Relaxed crystal structures

La3CuO5 (P63/mmc), relaxed in r2SCAN:
{"group": "P6_3/mmc", "cell": {"a": 3.767, "c": 25.212}, "sites": [["La", "2c", "1/3", "2/3", 0.25], ["La", "4f", "1/3", "2/3", 0.6193], ["Cu", "2a", 0, 0, 0], ["O", "2d", "1/3", "2/3", 0.75], ["O", "4e", 0, 0, 0.0712], ["O", "4e", 0, 0, 0.171]]}

La3CuO5 (R3m), relaxed in r2SCAN:
{"group": "R3m", "cell": {"a": 3.917, "c": 35.323}, "sites": [["Cu", "3a", 0, 0, 0], ["O", "3a", 0, 0, 0.0501], ["La", "3a", "1/3", "2/3", 0.0807], ["O", "3a", "2/3", "1/3", 0.1061], ["O", "3a", "1/3", "2/3", 0.1589], ["La", "3a", "2/3", "1/3", 0.1709], ["O", "3a", 0, 0, 0.2232], ["La", "3a", "1/3", "2/3", 0.2575], ["O", "3a", "2/3", "1/3", 0.282]]}

La3CuO5 (P21/m), relaxed in r2SCAN:
{"group": "P2_1/m", "cell": {"a": 8.244, "b": 3.957, "c": 9.339, "beta": 90.65}, "sites": [["La", "2e", 0.1779, 0.25, 0.9341], ["La", "2e", 0.891, 0.75, 0.6458], ["La", "2e", 0.3652, 0.75, 0.6222], ["Cu", "2e", 0.6254, 0.25, 0.8386], ["O", "2e", 0.8436, 0.25, 0.8729], ["O", "2e", 0.4116, 0.25, 0.801], ["O", "2e", 0.1317, 0.75, 0.8066], ["O", "2e", 0.1172, 0.75, 0.486], ["O", "2e", 0.6306, 0.75, 0.5301]]}

La3CuO5 (P21/m), relaxed in r2SCAN:
{"group": "P2_1/m", "cell": {"a": 8.729, "b": 3.843, "c": 9.552, "beta": 102.04}, "sites": [["La", "2e", 0.1816, 0.25, 1.0058], ["La", "2e", 0.6602, 0.75, 0.6167], ["La", "2e", 0.1503, 0.75, 0.6452], ["Cu", "2e", 0.4854, 0.25, 0.8204], ["O", "2e", 0.6929, 0.25, 0.8209], ["O", "2e", 0.2758, 0.25, 0.7942], ["O", "2e", 0.0468, 0.75, 0.8886], ["O", "2e", 0.8821, 0.75, 0.5216], ["O", "2e", 0.3832, 0.75, 0.5299]]}

La3CuO5 (P21/m), no spin, relaxed in r2SCAN:
{"group": "P2_1/m", "cell": {"a": 8.854, "b": 3.84, "c": 9.712, "beta": 107.55}, "sites": [["La", "2e", 0.8271, 0.25, 0.0142], ["La", "2e", 0.1708, 0.75, 0.6134], ["La", "2e", 0.6642, 0.75, 0.6471], ["Cu", "2e", 0.4293, 0.25, 0.8275], ["O", "2e", 0.2225, 0.25, 0.8195], ["O", "2e", 0.6187, 0.25, 0.7975], ["O", "2e", 0.8905, 0.75, 0.8955], ["O", "2e", 0.8882, 0.75, 0.5372], ["O", "2e", 0.3771, 0.75, 0.5155]]}

La3CuO5 (P21/m), relaxed in r2SCAN:
{"group": "P2_1/m", "cell": {"a": 9.769, "b": 3.803, "c": 9.123, "beta": 116.37}, "sites": [["La", "2e", 0.8625, 0.75, 0.3059], ["La", "2e", 0.3222, 0.75, 0.4387], ["La", "2e", 0.3793, 0.75, 0.0866], ["Cu", "2e", 0.068, 0.25, 0.1525], ["O", "2e", 0.8795, 0.25, 0.1439], ["O", "2e", 0.2749, 0.25, 0.2213], ["O", "2e", 0.1306, 0.75, 0.5222], ["O", "2e", 0.5611, 0.75, 0.3949], ["O", "2e", 0.3789, 0.25, 0.9289]]}

La3CuO5 (C2/m), relaxed in r2SCAN:
{"group": "C2/m", "cell": {"a": 21.615, "b": 3.879, "c": 9.972, "beta": 129.27}, "sites": [["La", "4i", 0.4028, 0, 0.4744], ["La", "4i", 0.1626, 0, 0.3087], ["La", "4i", 0.9149, 0, 0.1547], ["Cu", "4i", 0.2399, 0.5, 0.1699], ["O", "4i", 0.3436, 0.5, 0.2689], ["O", "4i", 0.1373, 0.5, 0.0879], ["O", "4i", 0.3042, 0, 0.5201], ["O", "4i", 0.0578, 0, 0.3217], ["O", "4i", 0.9552, 0.5, 0.3169]]}

La3CuO5 (P1), relaxed in r2SCAN:
{"group": "P1", "cell": {"a": 6.925, "b": 6.963, "c": 6.966, "alpha": 97.02, "beta": 101.41, "gamma": 100.41}, "sites": [["La", "1a", 0.571, 0.286, 0.143], ["La", "1a", 0.1647, 0.5545, 0.2823], ["La", "1a", 0.3228, 0.1386, 0.5532], ["La", "1a", 0.4324, 0.6672, 0.8404], ["La", "1a", 0.8872, 0.3697, 0.672], ["La", "1a", 0.6995, 0.8399, 0.386], ["Cu", "1a", 0.9614, 0.0731, 0.1128], ["Cu", "1a", 0.0346, 0.8589, 0.8136], ["O", "1a", 0.2212, 0.2091, 0.2088], ["O", "1a", 0.6926, 0.96, 0.0623], ["O", "1a", 0.0929, 0.6528, 0.9348], ["O", "1a", 0.9922, 0.0397, 0.6508], ["O", "1a", 0.8394, 0.5302, 0.3731], ["O", "1a", 0.4043, 0.8049, 0.5271], ["O", "1a", 0.5789, 0.3724, 0.8146], ["O", "1a", 0.2031, 0.4301, 0.59], ["O", "1a", 0.621, 0.1585, 0.4376], ["O", "1a", 0.4619, 0.5865, 0.161]]}

La3CuO5 (Pnma), relaxed in r2SCAN:
{"group": "Pnma", "cell": {"a": 16.872, "b": 3.842, "c": 9.718}, "sites": [["La", "4c", 0.9181, 0.25, 0.1014], ["La", "4c", 0.1689, 0.25, 0.201], ["La", "4c", 0.3407, 0.75, 0.0734], ["Cu", "4c", 0.0376, 0.75, 0.3424], ["O", "4c", 0.9423, 0.75, 0.2636], ["O", "4c", 0.1406, 0.75, 0.3925], ["O", "4c", 0.0628, 0.25, 0.0494], ["O", "4c", 0.1985, 0.75, 0.0666], ["O", "4c", 0.3095, 0.25, 0.2091]]}

La3CuO5 (Fmm2), no spin, relaxed in r2SCAN:
{"group": "Fmm2", "cell": {"a": 12.276, "b": 17.401, "c": 5.777}, "sites": [["La", "8d", 0.1539, 0, 0], ["La", "16e", 0.1483, 0.1697, 0.4308], ["Cu", "8c", 0, 0.1562, 0.935], ["O", "8b", 0.25, 0.25, 0.1799], ["O", "8c", 0, 0.0917, 0.1833], ["O", "8c", 0, 0.218, 0.6847], ["O", "16e", 0.233, 0.0825, 0.7085]]}

La3CuO5 (P-1), relaxed in r2SCAN:
{"group": "P-1", "cell": {"a": 8.038, "b": 12.276, "c": 6.748, "alpha": 73.68, "beta": 72.72, "gamma": 90.01}, "sites": [["La", "2i", 0.9209, 0.1215, 0.3193], ["La", "2i", 0.4196, 0.1208, 0.3178], ["La", "2i", 0.9298, 0.7744, 0.2725], ["La", "2i", 0.4327, 0.7735, 0.2756], ["La", "2i", 0.9255, 0.4465, 0.3012], ["La", "2i", 0.4243, 0.4471, 0.2992], ["Cu", "2i", 0.2503, -0.0005, 0.0003], ["Cu", "2i", 0.2494, 0.6497, 0.0016], ["O", "2i", 0.244, 0.1416, 0.0255], ["O", "2i", 0.257, 0.8573, -0.0263], ["O", "2i", 0.0234, 0.6433, 0.0028], ["O", "2i", 0.4743, 0.6432, 0.005], ["O", "2i", 0.8852, 0.9203, 0.4582], ["O", "2i", 0.3853, 0.9198, 0.4592], ["O", "2i", 0.8706, 0.252, 0.5205], ["O", "2i", 0.3699, 0.2523, 0.5177], ["O", "2i", 0.8718, 0.5827, 0.5097], ["O", "2i", 0.3724, 0.5806, 0.513]]}

La3CuO5 (P-1), relaxed in r2SCAN:
{"group": "P-1", "cell": {"a": 9.388, "b": 11.63, "c": 8.684, "alpha": 47.95, "beta": 86.6, "gamma": 65.55}, "sites": [["La", "2i", 0.3108, 0.9149, 0.2996], ["La", "2i", 0.8394, 0.7466, 0.2831], ["La", "2i", 0.3164, 0.5708, 0.3084], ["La", "2i", 0.8191, 0.4156, 0.2898], ["La", "2i", 0.3317, 0.2319, 0.3211], ["La", "2i", 0.8399, 0.0765, 0.2832], ["Cu", "1a", 0, 0, 0], ["Cu", "1e", 0.5, 0.5, 0], ["Cu", "2i", 0.5125, 0.8275, -0.0052], ["O", "2i", -0.0018, 0.1563, 0.0003], ["O", "2i", 0.3059, 0.8961, 0.0054], ["O", "2i", 0.7217, 0.7566, 0.985], ["O", "2i", 0.2928, 0.5535, 0.0168], ["O", "2i", 0.1222, 0.8795, 0.4968], ["O", "2i", 0.6133, 0.7371, 0.4496], ["O", "2i", 0.1232, 0.5419, 0.496], ["O", "2i", 0.6201, 0.3935, 0.466], ["O", "2i", 0.1105, 0.2293, 0.4699], ["O", "2i", 0.6195, 0.0632, 0.4604]]}

La3CuO5 (C2/m), relaxed in r2SCAN:
{"group": "C2/m", "cell": {"a": 12.876, "b": 11.618, "c": 8.571, "beta": 108.76}, "sites": [["La", "8j", 0.1499, 0.1725, 0.3103], ["La", "4i", 0.1661, 0.5, 0.3393], ["La", "8j", 0.1417, 0.1646, 0.8395], ["La", "4i", 0.1447, 0.5, 0.8207], ["Cu", "2a", 0, 0, 0], ["Cu", "2c", 0, 0, 0.5], ["Cu", "4h", 0, 0.3417, 0.5], ["O", "4g", 0, 0.1577, 0], ["O", "4i", 0.0008, 0, 0.292], ["O", "8j", 0.0091, 0.343, 0.2932], ["O", "8j", 0.2487, 0.1687, 0.122], ["O", "4i", 0.2329, 0.5, 0.1114], ["O", "8j", 0.2241, 0.1671, 0.6129], ["O", "4i", 0.2386, 0.5, 0.6278]]}

La3CuO5 (P21/m), relaxed in r2SCAN:
{"group": "P2_1/m", "cell": {"a": 6.597, "b": 3.998, "c": 12.964, "beta": 108.54}, "sites": [["La", "2e", 0.9868, 0.25, 0.1271], ["La", "2e", 0.5096, 0.75, 0.1294], ["La", "2e", 0.0849, 0.75, 0.3896], ["Cu", "2e", 0.552, 0.25, 0.3666], ["O", "2e", 0.2622, 0.25, 0.3291], ["O", "2e", 0.8458, 0.25, 0.4133], ["O", "2e", 0.8838, 0.75, 0.214], ["O", "2e", 0.1412, 0.75, 0.0738], ["O", "2e", 0.6039, 0.25, 0.0727]]}

La3CuO5 (P21/m), relaxed in r2SCAN+rVV10:
{"group": "P2_1/m", "cell": {"a": 8.701, "b": 3.828, "c": 9.512, "beta": 102.29}, "sites": [["La", "2e", 0.182, 0.25, 0.0062], ["La", "2e", 0.6612, 0.75, 0.6171], ["La", "2e", 0.1506, 0.75, 0.646], ["Cu", "2e", 0.4868, 0.25, 0.8212], ["O", "2e", 0.6946, 0.25, 0.8207], ["O", "2e", 0.277, 0.25, 0.7953], ["O", "2e", 0.0458, 0.75, 0.8869], ["O", "2e", 0.8821, 0.75, 0.5211], ["O", "2e", 0.3836, 0.75, 0.5311]]}

La3CuO5 (P-1), relaxed in r2SCAN+rVV10:
{"group": "P-1", "cell": {"a": 9.356, "b": 11.583, "c": 8.649, "alpha": 47.95, "beta": 86.67, "gamma": 65.56}, "sites": [["La", "2i", 0.3105, 0.9153, 0.2991], ["La", "2i", 0.8389, 0.7471, 0.2822], ["La", "2i", 0.316, 0.5715, 0.3077], ["La", "2i", 0.8192, 0.4161, 0.2884], ["La", "2i", 0.331, 0.2325, 0.3203], ["La", "2i", 0.8392, 0.0775, 0.2821], ["Cu", "1a", 0, 0, 0], ["Cu", "1e", 0.5, 0.5, 0], ["Cu", "2i", 0.5125, 0.8277, -0.0049], ["O", "2i", -0.002, 0.1572, -0.0002], ["O", "2i", 0.3057, 0.895, 0.0069], ["O", "2i", 0.7222, 0.7575, 0.9845], ["O", "2i", 0.2921, 0.5545, 0.0167], ["O", "2i", 0.122, 0.8797, 0.4965], ["O", "2i", 0.6129, 0.7383, 0.4477], ["O", "2i", 0.1231, 0.5421, 0.4961], ["O", "2i", 0.6195, 0.3946, 0.4641], ["O", "2i", 0.1106, 0.2296, 0.4692], ["O", "2i", 0.6192, 0.0641, 0.4587]]}

La3CuO5 (P3m1), relaxed in r2SCAN:
{"group": "P3m1", "cell": {"a": 3.909, "c": 93.979}, "sites": [["Cu", "1a", 0, 0, 0], ["O", "1a", 0, 0, 0.0186], ["La", "1b", "1/3", "2/3", 0.0314], ["O", "1c", "2/3", "1/3", 0.0397], ["O", "1b", "1/3", "2/3", 0.0588], ["La", "1c", "2/3", "1/3", 0.0649], ["O", "1a", 0, 0, 0.0827], ["La", "1b", "1/3", "2/3", 0.0974], ["O", "1c", "2/3", "1/3", 0.1055], ["O", "1b", "1/3", "2/3", 0.1247], ["La", "1c", "2/3", "1/3", 0.1308], ["O", "1a", 0, 0, 0.1486], ["La", "1b", "1/3", "2/3", 0.1632], ["O", "1c", "2/3", "1/3", 0.1714], ["O", "1b", "1/3", "2/3", 0.1906], ["La", "1c", "2/3", "1/3", 0.1967], ["O", "1a", 0, 0, 0.2145], ["La", "1b", "1/3", "2/3", 0.2291], ["O", "1c", "2/3", "1/3", 0.2373], ["O", "1b", "1/3", "2/3", 0.2565], ["La", "1c", "2/3", "1/3", 0.2626], ["O", "1a", 0, 0, 0.2803], ["La", "1b", "1/3", "2/3", 0.295], ["O", "1c", "2/3", "1/3", 0.3032], ["O", "1b", "1/3", "2/3", 0.3224], ["La", "1c", "2/3", "1/3", 0.3285], ["O", "1a", 0, 0, 0.3462], ["La", "1b", "1/3", "2/3", 0.3609], ["O", "1c", "2/3", "1/3", 0.369], ["O", "1b", "1/3", "2/3", 0.3883], ["La", "1c", "2/3", "1/3", 0.3943], ["O", "1a", 0, 0, 0.4121], ["La", "1b", "1/3", "2/3", 0.4267], ["O", "1c", "2/3", "1/3", 0.4349], ["O", "1b", "1/3", "2/3", 0.4541], ["La", "1c", "2/3", "1/3", 0.4602], ["O", "1a", 0, 0, 0.478], ["La", "1b", "1/3", "2/3", 0.4926], ["O", "1c", "2/3", "1/3", 0.5008], ["O", "1b", "1/3", "2/3", 0.52], ["La", "1c", "2/3", "1/3", 0.5261], ["O", "1a", 0, 0, 0.5439], ["La", "1b", "1/3", "2/3", 0.5586], ["O", "1c", "2/3", "1/3", 0.5663], ["Cu", "1c", "2/3", "1/3", 0.5857], ["O", "1c", "2/3", "1/3", 0.6046], ["La", "1a", 0, 0, 0.6153], ["O", "1b", "1/3", "2/3", 0.6255], ["Cu", "1b", "1/3", "2/3", 0.6446], ["O", "1b", "1/3", "2/3", 0.6637], ["La", "1c", "2/3", "1/3", 0.6745], ["O", "1a", 0, 0, 0.6847], ["Cu", "1a", 0, 0, 0.7039], ["O", "1a", 0, 0, 0.7229], ["La", "1b", "1/3", "2/3", 0.7337], ["O", "1c", "2/3", "1/3", 0.744], ["Cu", "1c", "2/3", "1/3", 0.7631], ["O", "1c", "2/3", "1/3", 0.7821], ["La", "1b", "1/3", "2/3", 0.793], ["O", "1a", 0, 0, 0.8032], ["Cu", "1a", 0, 0, 0.8224], ["O", "1a", 0, 0, 0.8414], ["La", "1b", "1/3", "2/3", 0.8522], ["O", "1c", "2/3", "1/3", 0.8625], ["Cu", "1c", "2/3", "1/3", 0.8816], ["O", "1c", "2/3", "1/3", 0.9006], ["La", "1a", 0, 0, 0.9114], ["O", "1b", "1/3", "2/3", 0.9217], ["Cu", "1b", "1/3", "2/3", 0.9408], ["O", "1b", "1/3", "2/3", 0.9599], ["La", "1c", "2/3", "1/3", 0.9707], ["O", "1a", 0, 0, 0.9808]]}

La3CuO5 (P21/c), relaxed in r2SCAN:
{"group": "P2_1/c", "cell": {"a": 6.595, "b": 12.15, "c": 8.879, "beta": 109.59}, "sites": [["La", "4e", 0.1327, 0.2493, 0.4082], ["La", "4e", 0.209, 0.5678, 0.4273], ["La", "4e", 0.2117, 0.5683, 0.9274], ["Cu", "4e", 0.4137, 0.1131, 0.227], ["O", "4e", 0.0273, 0.7486, 0.8817], ["O", "4e", 0.0679, 0.5789, 0.6424], ["O", "4e", 0.0681, 0.5745, 0.1414], ["O", "4e", 0.4127, 0.1106, 0.4297], ["O", "4e", 0.4139, 0.1109, 0.024]]}
